Relaxed surfaces of ScPdSb (F-43m)

Miller indices refer to the conventional cell with roughly a = 6.3 Å. A slab's termination, or an adsorbate's site, needn't be the most stable one. Unless it was free, the lattice is the bulk crystal's, which may come from another functional.

A (100) slab (10 Pd, 10 Sb and 10 Sc atoms), relaxed in r2SCAN:
30
Lattice="6.342 0 0 0 6.342 0 0 0 30.7549" pbc="T T F"
Pd 1.585 4.756 7.833
Sb 3.267 0.097 8.948
Sb 6.245 3.074 8.948
Sc 6.305 0.037 9.12
Sc 3.208 3.134 9.12
Pd 1.585 1.585 10.657
Pd 4.756 4.756 10.657
Sc 0.002 3.173 12.186
Sb 3.17 3.172 12.222
Sb 0.001 6.341 12.222
Sc 3.169 6.34 12.186
Pd 4.756 1.585 13.788
Pd 1.585 4.756 13.792
Sc 0 0 15.377
Sb 3.172 0 15.377
Sc 3.171 3.171 15.377
Sb 6.341 3.171 15.377
Pd 1.585 1.585 16.963
Pd 4.756 4.756 16.967
Sb 0.001 0.001 18.533
Sb 3.17 3.17 18.533
Sc 3.169 0.002 18.569
Sc 0.002 3.169 18.569
Pd 4.756 1.585 20.097
Pd 1.585 4.756 20.098
Sc 3.208 3.208 21.635
Sc 6.305 6.305 21.635
Sb 6.245 3.268 21.807
Sb 3.267 6.245 21.807
Pd 1.585 1.585 22.922

A (100) slab (5 Pd, 5 Sb and 5 Sc atoms), relaxed in r2SCAN with the first 6 atoms held:
15
Lattice="4.4845 0 0 0 4.4845 0 0 0 29.1694" pbc="T T F"
Sc 0 0 12.206
Sb 2.242 2.242 12.206
Pd 0 2.242 13.792
Sb 0 0 15.377
Sc 2.242 2.242 15.377
Pd 2.242 0 16.963
Pd 0 2.242 7.663
Sb 0 0 8.969
Sc 2.242 2.242 9.094
Pd 2.242 0 10.646
Sb 2.242 2.242 18.529
Sc 0 0 18.569
Pd 0 2.242 20.092
Sc 2.242 2.242 21.63
Sb 0 0 21.801

A (110) slab (7 Pd, 7 Sb and 7 Sc atoms), relaxed in r2SCAN:
21
Lattice="4.4845 0 0 0 6.342 0 0 0 28.3534" pbc="T T F"
Sb 0 3.263 7.312
Sc 0 0.049 7.583
Pd 2.242 1.613 7.607
Sc 2.242 3.155 9.657
Pd 0 4.767 9.727
Sb 2.242 6.301 9.698
Pd 2.242 1.552 11.935
Sb 0 3.144 11.934
Sc 0 6.326 11.946
Sc 2.242 3.137 14.177
Pd 0 4.733 14.177
Sb 2.242 6.31 14.177
Pd 2.242 1.552 16.419
Sb 0 3.144 16.419
Sc 0 6.326 16.407
Pd 0 4.767 18.626
Sc 2.242 3.155 18.696
Sb 2.242 6.301 18.656
Pd 2.242 1.613 20.747
Sc 0 0.049 20.771
Sb 0 3.263 21.041

A (210) slab (20 Pd, 20 Sb and 20 Sc atoms), relaxed in r2SCAN:
60
Lattice="6.342 0 0 0 14.1811 0 0 0 29.0811" pbc="T T F"
Pd 4.624 1.945 7.693
Sb 2.956 14.065 7.977
Sb 6.259 7.196 8.112
Sc 6.27 0.09 8.334
Sc 2.994 7.353 8.41
Pd 1.593 5.099 8.994
Pd 4.745 12.122 8.977
Sb 0.035 2.924 9.472
Sb 3.177 9.971 9.54
Sc 3.151 2.788 9.634
Sc 0.064 9.824 9.596
Pd 1.569 0.722 10.332
Pd 4.749 7.84 10.4
Sc 3.196 12.783 10.947
Sc 0.033 5.714 10.963
Sb 3.234 5.672 10.994
Sb 0.049 12.724 10.98
Pd 4.794 3.549 11.692
Pd 1.611 10.644 11.734
Sc 0.014 1.437 12.391
Sb 3.209 1.416 12.411
Sb 0.043 8.518 12.454
Sc 3.19 8.535 12.451
Pd 1.633 6.383 13.121
Pd 4.797 13.467 13.099
Sb 0.042 4.263 13.817
Sc 3.213 4.253 13.823
Sc 0.036 11.346 13.847
Sb 3.21 11.357 13.846
Pd 1.615 2.121 14.515
Pd 4.786 9.223 14.566
Sb 0.039 14.169 15.236
Sc 3.207 14.18 15.234
Sc 0.042 7.092 15.258
Sb 3.213 7.081 15.264
Pd 4.804 4.962 15.96
Pd 1.626 12.059 15.982
Sc 0.019 2.81 16.63
Sb 3.214 2.827 16.627
Sb 0.038 9.929 16.67
Sc 3.185 9.907 16.69
Pd 4.782 0.701 17.347
Pd 1.623 7.795 17.389
Sc 3.204 5.631 18.118
Sb 0.063 5.673 18.087
Sc 0.025 12.743 18.134
Sb 3.22 12.802 18.101
Pd 1.578 3.505 18.681
Pd 4.74 10.623 18.749
Sc 6.322 8.557 19.447
Sb 0.006 1.373 19.541
Sc 3.235 1.521 19.485
Sb 3.206 8.421 19.609
Pd 4.764 6.246 20.087
Pd 1.574 13.404 20.104
Sc 6.165 3.991 20.671
Sc 3.099 11.255 20.748
Sb 3.088 4.148 20.969
Sb 6.127 11.461 21.104
Pd 1.453 9.4 21.388

A (310) slab (11 Pd, 11 Sb and 11 Sc atoms), relaxed in r2SCAN:
33
Lattice="6.342 0 0 0 10.0275 0 0 0 24.9275" pbc="T T F"
Sb 3.068 0.072 7.395
Sc 6.15 0.255 7.646
Pd 1.624 4.863 7.695
Sb 6.252 3.006 8.378
Sc 3.213 2.9 8.522
Pd 4.771 8.149 8.558
Sb 3.259 6.045 9.357
Sc 0.026 5.972 9.483
Pd 1.546 1.054 9.561
Sc 3.194 9.056 10.405
Pd 4.769 4.016 10.5
Sb 0.055 9.016 10.457
Pd 1.62 7.002 11.42
Sc 0.008 2.037 11.497
Sb 3.197 2.01 11.513
Pd 4.799 0 12.464
Sb 0.045 5.014 12.464
Sc 3.198 5.014 12.464
Sc 0.008 7.991 13.431
Sb 3.197 8.018 13.414
Pd 1.62 3.025 13.507
Pd 4.769 6.011 14.427
Sb 0.055 1.011 14.471
Sc 3.194 0.972 14.522
Sc 0.026 4.055 15.444
Pd 1.546 8.974 15.367
Sb 3.259 3.982 15.571
Pd 4.771 1.878 16.37
Sc 3.213 7.127 16.406
Sb 6.252 7.022 16.55
Pd 1.624 5.164 17.233
Sc 6.15 9.772 17.281
Sb 3.068 9.956 17.533
